Relaxed surfaces of Mo8O23 (P2/c)

Miller indices refer to the conventional cell with roughly a = 13.4 Å, b = 4.1 Å, c = 16.9 Å, beta = 106.2°. A slab's termination, or an adsorbate's site, needn't be the most stable one. Unless it was free, the lattice is the bulk crystal's, which may come from another functional.

A (010) slab with OH added as an adsorbate (HMo32O93, net moment 1 μB), relaxed in r2SCAN+U with the first 54 atoms held:
126
Lattice="13.4144 0 0 -4.773 16.3 0 0 0 22.8028" pbc="T T F"
O 6.993 1.275 5.855
O 4.03 6.87 5.859
O 1.539 9.423 5.975
O 4.712 15.027 5.972
O 1.295 3.812 6.056
O 9.74 4.334 6.058
O 9.933 9.621 6.072
O -3.688 14.821 6.073
Mo 6.956 1.461 7.51
Mo 4.068 6.686 7.515
Mo 1.402 9.479 7.634
Mo 4.85 14.969 7.63
Mo 1.37 4.059 7.689
Mo 9.653 4.089 7.691
Mo 9.775 9.485 7.711
Mo -3.524 14.963 7.712
O 5.285 2.317 7.75
O 8.148 2.771 7.816
O 2.872 5.379 7.823
O 5.737 5.829 7.755
O 10.848 2.547 7.908
O 0.169 5.601 7.893
O 8.242 8.214 7.868
O 0.313 10.97 7.889
O 8.388 10.98 7.927
O -2.136 13.471 7.929
O 5.94 13.478 7.881
O -1.992 16.237 7.858
O 11.046 8.024 8.049
O 0.233 8.179 7.996
O 3.188 16.189 8.049
O 6.021 16.269 7.991
O -0.021 0.123 8.051
O 5.485 8.174 8.104
O 3.065 8.261 8.052
O 2.997 10.64 8.126
O 5.76 10.921 8.143
O 0.491 13.526 8.146
O 3.255 13.809 8.12
O 0.767 16.272 8.099
O 2.694 2.621 8.168
O 8.329 5.53 8.159
O -0.009 2.772 8.334
O 11.03 5.375 8.344
O -2.259 10.817 8.322
O 8.511 13.632 8.33
Mo 3.83 1.283 8.471
Mo 12.182 1.443 8.54
Mo -1.158 6.703 8.54
Mo 7.192 6.866 8.474
Mo -1.074 12.157 8.529
Mo 7.325 12.291 8.529
Mo 4.514 9.759 8.623
Mo 1.738 14.69 8.62
O 6.907 1.612 10.002
O 4.153 6.574 10.008
O 9.534 3.954 10.09
O 1.425 4.216 10.098
O 9.562 9.499 10.08
O -3.335 15.008 10.073
O 4.743 15.082 10.143
O 3.881 1.207 10.173
O 11.965 1.328 10.236
O -0.962 6.77 10.229
O 7.162 6.939 10.173
O 7.212 12.112 10.218
O -0.979 12.363 10.215
O 4.571 9.734 10.319
O 1.733 14.718 10.324
O 1.606 9.313 10.372
Mo 6.897 1.626 11.702
Mo 4.131 6.565 11.712
Mo 1.323 4.045 11.785
Mo 9.676 4.15 11.774
Mo 9.785 9.53 11.772
Mo -3.513 14.956 11.768
Mo 4.804 15.004 11.843
O 0.091 2.725 12.027
O 10.93 5.421 11.987
Mo 1.417 9.512 12.087
O -2.4 10.859 12.069
O 8.561 13.603 12.052
O 5.439 0.129 12.243
O 7.858 0.059 12.214
O 5.353 2.5 12.196
O 8.103 2.828 12.203
O 2.892 5.348 12.163
O 0.19 8.088 12.23
O 5.644 8.08 12.207
O 10.945 8.196 12.154
O 0.278 10.905 12.15
O 5.911 13.655 12.156
O -4.755 16.237 12.219
O 5.669 5.696 12.255
O 3.246 8.105 12.251
O -2.142 16.286 12.315
O 10.614 0.061 12.429
O 2.668 2.773 12.412
O 10.747 2.811 12.364
O 0.255 5.35 12.402
O 8.363 5.441 12.39
O 8.373 8.264 12.36
O 3.066 10.583 12.399
O 5.87 11.012 12.417
O -2.326 13.688 12.371
O 8.51 10.862 12.459
O 0.412 13.578 12.507
Mo 12.132 1.391 12.586
Mo -1.131 6.797 12.55
Mo -1.073 12.209 12.643
Mo 7.368 12.272 12.616
O 3.32 14.003 12.552
Mo 3.797 1.345 12.676
Mo 7.213 6.88 12.696
Mo 4.63 9.702 12.714
Mo 1.649 14.847 12.79
O 1.575 9.222 14.011
O 12.291 1.466 14.229
O -1.293 6.757 14.206
O 3.922 1.284 14.333
O -1.158 12.024 14.284
O 7.341 12.523 14.259
O 7.113 6.909 14.356
H 1.289 8.417 14.45
O 4.675 9.536 14.372
O 1.621 15.053 14.443

A (010) slab with OH added as an adsorbate (HMo32O93, net moment 1 μB), relaxed in r2SCAN+U with the first 54 atoms held:
126
Lattice="13.4144 0 0 -4.773 16.3 0 0 0 22.8028" pbc="T T F"
O 6.993 1.275 5.855
O 4.03 6.87 5.859
O 1.539 9.423 5.975
O 4.712 15.027 5.972
O 1.295 3.812 6.056
O 9.74 4.334 6.058
O 9.933 9.621 6.072
O -3.688 14.821 6.073
Mo 6.956 1.461 7.51
Mo 4.068 6.686 7.515
Mo 1.402 9.479 7.634
Mo 4.85 14.969 7.63
Mo 1.37 4.059 7.689
Mo 9.653 4.089 7.691
Mo 9.775 9.485 7.711
Mo -3.524 14.963 7.712
O 5.285 2.317 7.75
O 8.148 2.771 7.816
O 2.872 5.379 7.823
O 5.737 5.829 7.755
O 10.848 2.547 7.908
O 0.169 5.601 7.893
O 8.242 8.214 7.868
O 0.313 10.97 7.889
O 8.388 10.98 7.927
O -2.136 13.471 7.929
O 5.94 13.478 7.881
O -1.992 16.237 7.858
O 11.046 8.024 8.049
O 0.233 8.179 7.996
O 3.188 16.189 8.049
O 6.021 16.269 7.991
O -0.021 0.123 8.051
O 5.485 8.174 8.104
O 3.065 8.261 8.052
O 2.997 10.64 8.126
O 5.76 10.921 8.143
O 0.491 13.526 8.146
O 3.255 13.809 8.12
O 0.767 16.272 8.099
O 2.694 2.621 8.168
O 8.329 5.53 8.159
O -0.009 2.772 8.334
O 11.03 5.375 8.344
O -2.259 10.817 8.322
O 8.511 13.632 8.33
Mo 3.83 1.283 8.471
Mo 12.182 1.443 8.54
Mo -1.158 6.703 8.54
Mo 7.192 6.866 8.474
Mo -1.074 12.157 8.529
Mo 7.325 12.291 8.529
Mo 4.514 9.759 8.623
Mo 1.738 14.69 8.62
O 6.907 1.598 9.995
O 4.152 6.592 10.022
O 9.558 3.963 10.094
O 1.43 4.213 10.085
O 9.562 9.501 10.081
O -3.321 15.021 10.07
O 4.74 15.075 10.143
O 3.881 1.205 10.172
O 11.959 1.328 10.235
O -0.962 6.778 10.228
O 7.164 6.936 10.174
O 7.21 12.121 10.218
O -0.967 12.342 10.216
O 4.566 9.731 10.32
O 1.732 14.719 10.323
O 1.613 9.289 10.449
Mo 6.904 1.616 11.696
Mo 4.127 6.563 11.725
Mo 1.301 4.037 11.773
Mo 9.707 4.161 11.779
Mo 9.73 9.544 11.77
Mo -3.492 14.973 11.765
Mo 4.789 15 11.843
O 0.09 2.713 12.003
O 10.958 5.431 12
O -2.357 10.851 12.136
O 8.573 13.641 12.058
O 7.86 0.047 12.216
O 5.435 0.125 12.249
O 5.361 2.5 12.194
O 8.111 2.812 12.183
O 2.884 5.359 12.157
O 5.693 8.092 12.205
O 10.996 8.171 12.217
Mo 1.503 9.574 12.152
O 0.31 10.897 12.221
O 5.908 13.655 12.164
O -4.752 16.256 12.214
O 5.661 5.695 12.269
O 0.24 8.026 12.253
O 3.279 8.11 12.307
O -2.133 16.286 12.336
O 10.619 0.049 12.43
O 2.667 2.781 12.401
O 10.736 2.805 12.371
O 0.244 5.343 12.37
O 8.369 5.401 12.391
O 8.408 8.219 12.378
O 3.106 10.6 12.424
O 8.533 10.907 12.422
O 5.899 10.991 12.422
O -2.32 13.656 12.353
Mo -1.123 6.896 12.54
O 0.404 13.567 12.484
O 3.311 13.988 12.54
Mo 12.131 1.366 12.582
Mo 7.381 12.319 12.617
Mo 3.806 1.358 12.683
Mo 7.226 6.858 12.707
Mo 4.698 9.682 12.735
Mo -1.115 12.193 12.654
Mo 1.635 14.831 12.782
O 1.549 9.177 14.043
O 12.293 1.469 14.225
O -1.213 6.762 14.205
O 3.926 1.313 14.341
O -1.166 12.075 14.303
O 7.362 12.534 14.263
O 7.128 6.886 14.366
O 4.741 9.524 14.393
O 1.605 15.024 14.437
H 1.392 8.325 14.453

A (010) slab with OH added as an adsorbate (HMo32O93, net moment 1 μB), relaxed in r2SCAN+U with the first 54 atoms held:
126
Lattice="13.4144 0 0 -4.773 16.3 0 0 0 22.8028" pbc="T T F"
O 6.993 1.275 5.855
O 4.03 6.87 5.859
O 1.539 9.423 5.975
O 4.712 15.027 5.972
O 1.295 3.812 6.056
O 9.74 4.334 6.058
O 9.933 9.621 6.072
O -3.688 14.821 6.073
Mo 6.956 1.461 7.51
Mo 4.068 6.686 7.515
Mo 1.402 9.479 7.634
Mo 4.85 14.969 7.63
Mo 1.37 4.059 7.689
Mo 9.653 4.089 7.691
Mo 9.775 9.485 7.711
Mo -3.524 14.963 7.712
O 5.285 2.317 7.75
O 8.148 2.771 7.816
O 2.872 5.379 7.823
O 5.737 5.829 7.755
O 10.848 2.547 7.908
O 0.169 5.601 7.893
O 8.242 8.214 7.868
O 0.313 10.97 7.889
O 8.388 10.98 7.927
O -2.136 13.471 7.929
O 5.94 13.478 7.881
O -1.992 16.237 7.858
O 11.046 8.024 8.049
O 0.233 8.179 7.996
O 3.188 16.189 8.049
O 6.021 16.269 7.991
O -0.021 0.123 8.051
O 5.485 8.174 8.104
O 3.065 8.261 8.052
O 2.997 10.64 8.126
O 5.76 10.921 8.143
O 0.491 13.526 8.146
O 3.255 13.809 8.12
O 0.767 16.272 8.099
O 2.694 2.621 8.168
O 8.329 5.53 8.159
O -0.009 2.772 8.334
O 11.03 5.375 8.344
O -2.259 10.817 8.322
O 8.511 13.632 8.33
Mo 3.83 1.283 8.471
Mo 12.182 1.443 8.54
Mo -1.158 6.703 8.54
Mo 7.192 6.866 8.474
Mo -1.074 12.157 8.529
Mo 7.325 12.291 8.529
Mo 4.514 9.759 8.623
Mo 1.738 14.69 8.62
O 6.906 1.586 9.993
O 4.15 6.583 10.022
O 9.577 3.965 10.098
O 1.445 4.216 10.082
O 9.577 9.494 10.086
O -3.311 15.03 10.064
O 4.745 15.083 10.136
O 3.88 1.2 10.172
O 11.956 1.335 10.235
O -0.971 6.785 10.23
O 7.159 6.928 10.174
O 7.203 12.123 10.218
O -0.971 12.346 10.215
O 4.57 9.729 10.32
O 1.736 14.717 10.323
O 1.605 9.307 10.431
Mo 6.909 1.609 11.694
Mo 4.129 6.558 11.725
Mo 1.31 4.039 11.77
Mo 9.719 4.167 11.784
Mo 9.705 9.541 11.778
Mo -3.522 14.962 11.756
Mo 4.799 15.022 11.835
O 0.096 2.72 11.993
O 10.957 5.451 12.01
O 8.656 13.638 12.012
Mo 1.505 9.598 12.133
O 7.876 0.042 12.216
O 5.368 2.485 12.191
O 8.124 2.804 12.168
O 2.892 5.35 12.167
O 0.252 8.034 12.229
O 5.684 8.073 12.212
O -2.329 10.885 12.156
O 0.325 10.936 12.192
O 5.942 13.694 12.155
O -4.74 16.266 12.187
O 5.45 0.11 12.255
O 5.665 5.682 12.265
O 3.269 8.106 12.293
O 8.403 8.196 12.341
O 11.001 8.195 12.272
O 10.637 0.073 12.421
O 2.672 2.767 12.401
O 10.75 2.822 12.395
O 0.253 5.348 12.356
O 8.369 5.384 12.404
O 3.1 10.598 12.415
O 8.549 10.868 12.396
O -2.241 13.666 12.383
O -2.124 16.267 12.357
Mo -1.116 6.914 12.543
O 5.897 10.953 12.461
O 0.435 13.537 12.484
O 3.332 13.985 12.537
Mo 12.139 1.38 12.583
Mo -1.136 12.197 12.646
Mo 7.343 12.316 12.625
Mo 3.804 1.341 12.684
Mo 7.224 6.839 12.703
Mo 4.688 9.657 12.751
Mo 1.652 14.815 12.78
O 1.523 9.2 14.023
O 12.322 1.462 14.224
O -1.161 6.764 14.208
O 3.939 1.309 14.342
O -1.141 12.059 14.301
O 7.387 12.557 14.263
O 7.137 6.889 14.361
H 1.31 8.36 14.435
O 4.704 9.495 14.408
O 1.626 15.008 14.436

A (010) slab with OH added as an adsorbate (HMo32O93, net moment 1 μB), relaxed in r2SCAN+U with the first 54 atoms held:
126
Lattice="13.4144 0 0 -4.773 16.3 0 0 0 22.8028" pbc="T T F"
O 6.993 1.275 5.855
O 4.03 6.87 5.859
O 1.539 9.423 5.975
O 4.712 15.027 5.972
O 1.295 3.812 6.056
O 9.74 4.334 6.058
O 9.933 9.621 6.072
O -3.688 14.821 6.073
Mo 6.956 1.461 7.51
Mo 4.068 6.686 7.515
Mo 1.402 9.479 7.634
Mo 4.85 14.969 7.63
Mo 1.37 4.059 7.689
Mo 9.653 4.089 7.691
Mo 9.775 9.485 7.711
Mo -3.524 14.963 7.712
O 5.285 2.317 7.75
O 8.148 2.771 7.816
O 2.872 5.379 7.823
O 5.737 5.829 7.755
O 10.848 2.547 7.908
O 0.169 5.601 7.893
O 8.242 8.214 7.868
O 0.313 10.97 7.889
O 8.388 10.98 7.927
O -2.136 13.471 7.929
O 5.94 13.478 7.881
O -1.992 16.237 7.858
O 11.046 8.024 8.049
O 0.233 8.179 7.996
O 3.188 16.189 8.049
O 6.021 16.269 7.991
O -0.021 0.123 8.051
O 5.485 8.174 8.104
O 3.065 8.261 8.052
O 2.997 10.64 8.126
O 5.76 10.921 8.143
O 0.491 13.526 8.146
O 3.255 13.809 8.12
O 0.767 16.272 8.099
O 2.694 2.621 8.168
O 8.329 5.53 8.159
O -0.009 2.772 8.334
O 11.03 5.375 8.344
O -2.259 10.817 8.322
O 8.511 13.632 8.33
Mo 3.83 1.283 8.471
Mo 12.182 1.443 8.54
Mo -1.158 6.703 8.54
Mo 7.192 6.866 8.474
Mo -1.074 12.157 8.529
Mo 7.325 12.291 8.529
Mo 4.514 9.759 8.623
Mo 1.738 14.69 8.62
O 6.913 1.596 9.999
O 4.133 6.564 10.014
O 9.558 3.958 10.097
O 1.44 4.219 10.093
O 9.564 9.502 10.091
O -3.311 15.021 10.067
O 4.75 15.081 10.136
O 3.882 1.196 10.172
O 11.964 1.337 10.236
O -0.975 6.782 10.231
O 7.151 6.926 10.173
O 7.208 12.12 10.22
O -0.978 12.362 10.213
O 4.576 9.727 10.319
O 1.737 14.718 10.323
O 1.6 9.342 10.375
Mo 6.907 1.611 11.699
Mo 4.119 6.561 11.717
Mo 1.328 4.055 11.78
Mo 9.695 4.154 11.781
Mo 9.711 9.522 11.789
Mo -3.528 14.955 11.758
Mo 4.806 15.028 11.835
O 0.091 2.744 12.025
O 10.915 5.454 12.005
O 8.665 13.621 12.014
Mo 1.43 9.556 12.09
O -2.334 10.888 12.122
O 7.882 0.045 12.212
O 5.365 2.486 12.188
O 8.123 2.807 12.191
O 2.893 5.337 12.189
O 5.629 8.045 12.214
O 0.189 8.13 12.213
O 3.229 8.098 12.25
O 10.939 8.245 12.224
O 0.324 10.983 12.154
O 5.949 13.694 12.16
O -4.73 16.263 12.177
O 5.461 0.116 12.259
O 5.657 5.669 12.252
O 8.361 8.21 12.311
O 10.64 0.078 12.409
O 2.665 2.746 12.383
O 10.766 2.83 12.384
O 0.255 5.374 12.364
O 8.344 5.398 12.41
O 3.08 10.585 12.39
O 8.561 10.828 12.41
O -2.225 13.665 12.4
O -2.119 16.25 12.352
O 5.894 10.948 12.458
O 0.437 13.552 12.504
O 3.341 13.988 12.544
Mo 12.147 1.4 12.579
Mo -1.119 6.837 12.553
Mo -1.128 12.19 12.635
Mo 7.322 12.302 12.627
Mo 3.804 1.33 12.678
Mo 7.196 6.832 12.692
Mo 4.636 9.672 12.732
Mo 1.664 14.818 12.79
O 1.555 9.25 14.006
O 12.32 1.446 14.222
O -1.235 6.761 14.211
O 3.933 1.307 14.336
O -1.137 12.025 14.288
O 7.38 12.546 14.262
O 7.11 6.896 14.351
O 4.649 9.495 14.389
O 1.645 15.023 14.444
H 1.33 8.441 14.471

A (010) slab with O added as an adsorbate (Mo32O93), relaxed in r2SCAN+U with the first 54 atoms held:
125
Lattice="13.4144 0 0 -4.773 16.3 0 0 0 22.8028" pbc="T T F"
O 6.993 1.275 5.855
O 4.03 6.87 5.859
O 1.539 9.423 5.975
O 4.712 15.027 5.972
O 1.295 3.812 6.056
O 9.74 4.334 6.058
O 9.933 9.621 6.072
O -3.688 14.821 6.073
Mo 6.956 1.461 7.51
Mo 4.068 6.686 7.515
Mo 1.402 9.479 7.634
Mo 4.85 14.969 7.63
Mo 1.37 4.059 7.689
Mo 9.653 4.089 7.691
Mo 9.775 9.485 7.711
Mo -3.524 14.963 7.712
O 5.285 2.317 7.75
O 8.148 2.771 7.816
O 2.872 5.379 7.823
O 5.737 5.829 7.755
O 10.848 2.547 7.908
O 0.169 5.601 7.893
O 8.242 8.214 7.868
O 0.313 10.97 7.889
O 8.388 10.98 7.927
O -2.136 13.471 7.929
O 5.94 13.478 7.881
O -1.992 16.237 7.858
O 11.046 8.024 8.049
O 0.233 8.179 7.996
O 3.188 16.189 8.049
O 6.021 16.269 7.991
O -0.021 0.123 8.051
O 5.485 8.174 8.104
O 3.065 8.261 8.052
O 2.997 10.64 8.126
O 5.76 10.921 8.143
O 0.491 13.526 8.146
O 3.255 13.809 8.12
O 0.767 16.272 8.099
O 2.694 2.621 8.168
O 8.329 5.53 8.159
O -0.009 2.772 8.334
O 11.03 5.375 8.344
O -2.259 10.817 8.322
O 8.511 13.632 8.33
Mo 3.83 1.283 8.471
Mo 12.182 1.443 8.54
Mo -1.158 6.703 8.54
Mo 7.192 6.866 8.474
Mo -1.074 12.157 8.529
Mo 7.325 12.291 8.529
Mo 4.514 9.759 8.623
Mo 1.738 14.69 8.62
O 6.907 1.602 9.995
O 9.485 3.866 10.052
O 1.396 4.248 10.109
O 4.167 6.584 10.056
O 9.468 9.572 10.059
O -3.308 15.046 10.061
O 4.741 15.073 10.146
O 3.872 1.185 10.171
O 11.969 1.35 10.239
O -0.93 6.803 10.221
O 7.188 6.921 10.172
O 7.219 12.136 10.22
O -0.949 12.324 10.215
O 4.555 9.729 10.318
O 1.726 14.719 10.323
O 1.59 8.923 10.782
Mo 6.88 1.623 11.696
Mo 9.688 4.123 11.727
Mo 9.701 9.54 11.748
Mo 1.3 4.116 11.796
O 10.952 5.359 11.818
Mo 4.172 6.517 11.761
Mo -3.501 14.984 11.753
Mo 4.792 15.019 11.845
O 10.732 8.068 12.001
O 8.63 13.702 12.041
O 0.034 2.843 12.066
O 5.767 8.047 12.136
O -2.249 10.741 12.113
O 0.079 0.029 12.155
O 7.873 0.067 12.209
O 5.315 2.504 12.154
O 8.054 2.841 12.204
O 2.904 5.292 12.191
O 5.92 13.676 12.173
O 5.452 0.147 12.282
O 2.598 2.722 12.338
O 5.71 5.655 12.303
O 0.417 11.08 12.338
O -2.264 13.58 12.297
O 10.66 0.053 12.409
O 10.689 2.776 12.377
O 8.42 5.426 12.395
O 0.257 5.497 12.366
O 3.436 8.038 12.416
O -0.254 8.298 12.413
O 8.322 8.3 12.413
Mo 1.582 9.634 12.367
O 6.001 10.929 12.405
O 8.635 10.914 12.392
O -2.089 16.208 12.379
Mo -1.185 6.868 12.525
O 3.234 10.582 12.531
O 3.314 14.001 12.548
Mo 12.141 1.4 12.574
Mo 7.36 12.339 12.63
O 0.382 13.618 12.556
Mo 3.782 1.361 12.671
Mo 7.259 6.846 12.724
Mo -1.123 12.152 12.652
Mo 4.815 9.619 12.766
Mo 1.644 14.847 12.816
O 1.55 8.801 13.855
O 12.31 1.449 14.217
O -1.536 6.683 14.151
O 3.903 1.379 14.329
O -1.257 12.06 14.304
O 7.386 12.548 14.272
O 7.144 6.864 14.382
O 4.945 9.459 14.418
O 1.655 15.061 14.469

A (010) slab with O2H added as an adsorbate (HMo32O94, net moment 1 μB), relaxed in r2SCAN+U with the first 54 atoms held:
127
Lattice="13.4144 0 0 -4.773 16.3 0 0 0 22.8028" pbc="T T F"
O 6.993 1.275 5.855
O 4.03 6.87 5.859
O 1.539 9.423 5.975
O 4.712 15.027 5.972
O 1.295 3.812 6.056
O 9.74 4.334 6.058
O 9.933 9.621 6.072
O -3.688 14.821 6.073
Mo 6.956 1.461 7.51
Mo 4.068 6.686 7.515
Mo 1.402 9.479 7.634
Mo 4.85 14.969 7.63
Mo 1.37 4.059 7.689
Mo 9.653 4.089 7.691
Mo 9.775 9.485 7.711
Mo -3.524 14.963 7.712
O 5.285 2.317 7.75
O 8.148 2.771 7.816
O 2.872 5.379 7.823
O 5.737 5.829 7.755
O 10.848 2.547 7.908
O 0.169 5.601 7.893
O 8.242 8.214 7.868
O 0.313 10.97 7.889
O 8.388 10.98 7.927
O -2.136 13.471 7.929
O 5.94 13.478 7.881
O -1.992 16.237 7.858
O 11.046 8.024 8.049
O 0.233 8.179 7.996
O 3.188 16.189 8.049
O 6.021 16.269 7.991
O -0.021 0.123 8.051
O 5.485 8.174 8.104
O 3.065 8.261 8.052
O 2.997 10.64 8.126
O 5.76 10.921 8.143
O 0.491 13.526 8.146
O 3.255 13.809 8.12
O 0.767 16.272 8.099
O 2.694 2.621 8.168
O 8.329 5.53 8.159
O -0.009 2.772 8.334
O 11.03 5.375 8.344
O -2.259 10.817 8.322
O 8.511 13.632 8.33
Mo 3.83 1.283 8.471
Mo 12.182 1.443 8.54
Mo -1.158 6.703 8.54
Mo 7.192 6.866 8.474
Mo -1.074 12.157 8.529
Mo 7.325 12.291 8.529
Mo 4.514 9.759 8.623
Mo 1.738 14.69 8.62
O 6.91 1.596 9.991
O 4.104 6.58 10.013
O 9.554 3.949 10.09
O 1.447 4.215 10.089
O 9.572 9.484 10.066
O -3.311 14.993 10.062
O 4.751 15.083 10.13
O 3.888 1.207 10.171
O 11.963 1.323 10.234
O -0.95 6.809 10.233
O 7.133 6.93 10.174
O 1.52 9.369 10.179
O 7.188 12.099 10.216
O -0.937 12.355 10.215
O 4.543 9.726 10.324
O 1.739 14.716 10.323
Mo 6.902 1.612 11.692
Mo 4.101 6.561 11.715
Mo 1.313 4.024 11.775
Mo 9.69 4.135 11.776
Mo 9.793 9.591 11.761
Mo -3.529 14.883 11.756
Mo 4.814 15.017 11.83
Mo 1.44 9.441 11.88
O 0.119 2.682 11.988
O 10.888 5.469 11.996
O -2.374 10.908 11.98
O 8.646 13.556 11.968
O 0.315 10.798 12.146
O 5.949 13.683 12.141
O 7.875 0.035 12.208
O 5.378 2.494 12.181
O 8.142 2.785 12.188
O 2.856 5.382 12.189
O 5.62 5.68 12.212
O 10.98 8.255 12.246
O -4.745 16.201 12.24
O 2.633 0.014 12.324
O 5.458 0.121 12.262
O 0.333 8.067 12.336
O 3.138 8.136 12.252
O 5.565 8.055 12.257
O 8.381 8.159 12.31
O 10.635 0.067 12.428
O 2.691 2.806 12.409
O 10.785 2.829 12.358
O 0.217 5.317 12.371
O 8.316 5.36 12.406
O 2.974 10.543 12.404
O 8.506 10.753 12.411
O -2.231 13.722 12.39
O 5.816 10.937 12.48
O 0.477 13.542 12.495
Mo 12.163 1.358 12.583
Mo -1.152 6.797 12.58
Mo -1.029 12.21 12.615
Mo 7.306 12.266 12.615
O 3.354 13.988 12.557
Mo 3.791 1.337 12.677
Mo 7.224 6.84 12.675
Mo 4.581 9.663 12.752
Mo 1.684 14.838 12.795
O 12.313 1.477 14.226
O -1.279 6.704 14.23
O 7.369 12.52 14.25
O 3.926 1.293 14.337
O 7.103 6.891 14.337
O 1.47 9.578 14.324
O -1.103 11.967 14.251
O 4.544 9.497 14.417
O 1.65 15.027 14.451
O 1.689 8.447 14.968
H 1.766 8.711 15.907

A (010) slab with O2H added as an adsorbate (HMo32O94, net moment 1 μB), relaxed in r2SCAN+U with the first 54 atoms held:
127
Lattice="13.4144 0 0 -4.773 16.3 0 0 0 22.8028" pbc="T T F"
O 6.993 1.275 5.855
O 4.03 6.87 5.859
O 1.539 9.423 5.975
O 4.712 15.027 5.972
O 1.295 3.812 6.056
O 9.74 4.334 6.058
O 9.933 9.621 6.072
O -3.688 14.821 6.073
Mo 6.956 1.461 7.51
Mo 4.068 6.686 7.515
Mo 1.402 9.479 7.634
Mo 4.85 14.969 7.63
Mo 1.37 4.059 7.689
Mo 9.653 4.089 7.691
Mo 9.775 9.485 7.711
Mo -3.524 14.963 7.712
O 5.285 2.317 7.75
O 8.148 2.771 7.816
O 2.872 5.379 7.823
O 5.737 5.829 7.755
O 10.848 2.547 7.908
O 0.169 5.601 7.893
O 8.242 8.214 7.868
O 0.313 10.97 7.889
O 8.388 10.98 7.927
O -2.136 13.471 7.929
O 5.94 13.478 7.881
O -1.992 16.237 7.858
O 11.046 8.024 8.049
O 0.233 8.179 7.996
O 3.188 16.189 8.049
O 6.021 16.269 7.991
O -0.021 0.123 8.051
O 5.485 8.174 8.104
O 3.065 8.261 8.052
O 2.997 10.64 8.126
O 5.76 10.921 8.143
O 0.491 13.526 8.146
O 3.255 13.809 8.12
O 0.767 16.272 8.099
O 2.694 2.621 8.168
O 8.329 5.53 8.159
O -0.009 2.772 8.334
O 11.03 5.375 8.344
O -2.259 10.817 8.322
O 8.511 13.632 8.33
Mo 3.83 1.283 8.471
Mo 12.182 1.443 8.54
Mo -1.158 6.703 8.54
Mo 7.192 6.866 8.474
Mo -1.074 12.157 8.529
Mo 7.325 12.291 8.529
Mo 4.514 9.759 8.623
Mo 1.738 14.69 8.62
O 6.907 1.596 9.992
O 4.103 6.585 10.023
O 9.538 3.927 10.078
O 1.455 4.205 10.083
O 9.564 9.493 10.061
O -3.315 14.999 10.06
O 4.746 15.085 10.131
O 3.887 1.205 10.171
O 11.963 1.325 10.234
O -0.933 6.827 10.235
O 7.134 6.932 10.173
O 1.498 9.32 10.224
O 7.187 12.1 10.215
O -0.939 12.352 10.215
O 4.54 9.721 10.322
O 1.738 14.716 10.323
Mo 6.895 1.611 11.694
Mo 4.102 6.559 11.725
Mo 1.316 4.024 11.769
Mo 9.675 4.121 11.762
Mo 9.784 9.592 11.755
Mo -3.536 14.888 11.754
Mo 4.808 15.019 11.831
Mo 1.449 9.462 11.925
O 0.116 2.688 11.991
O 10.881 5.459 11.957
O -2.373 10.899 11.987
O 8.634 13.567 11.964
O 5.94 13.683 12.141
O 7.871 0.037 12.21
O 5.373 2.495 12.179
O 8.135 2.786 12.192
O 2.855 5.376 12.192
O 5.623 5.678 12.217
O 10.973 8.242 12.218
O 0.314 10.811 12.156
O -4.747 16.21 12.237
O 2.63 0.009 12.326
O 5.455 0.123 12.261
O 0.211 5.323 12.34
O 3.148 8.128 12.279
O 5.576 8.053 12.257
O 8.382 8.166 12.313
O 10.633 0.067 12.427
O 2.687 2.801 12.403
O 10.78 2.827 12.351
O 8.319 5.363 12.391
O 2.979 10.542 12.401
O 8.506 10.763 12.399
O -2.245 13.719 12.385
Mo -1.178 6.78 12.545
O 0.341 8.084 12.486
O 5.82 10.937 12.465
O 0.466 13.547 12.496
Mo 12.159 1.361 12.584
Mo -1.04 12.216 12.62
Mo 7.301 12.271 12.613
O 3.348 13.988 12.556
Mo 3.788 1.334 12.678
Mo 7.228 6.84 12.676
Mo 4.595 9.657 12.759
Mo 1.679 14.837 12.798
O 12.307 1.481 14.226
O -1.309 6.665 14.199
O 7.367 12.52 14.247
O 3.922 1.293 14.337
O 7.116 6.884 14.337
H 0.444 8.121 14.295
O -1.117 11.976 14.255
O 4.587 9.509 14.419
O 1.57 9.554 14.357
O 1.645 15.03 14.452
O 0.86 8.668 15.016
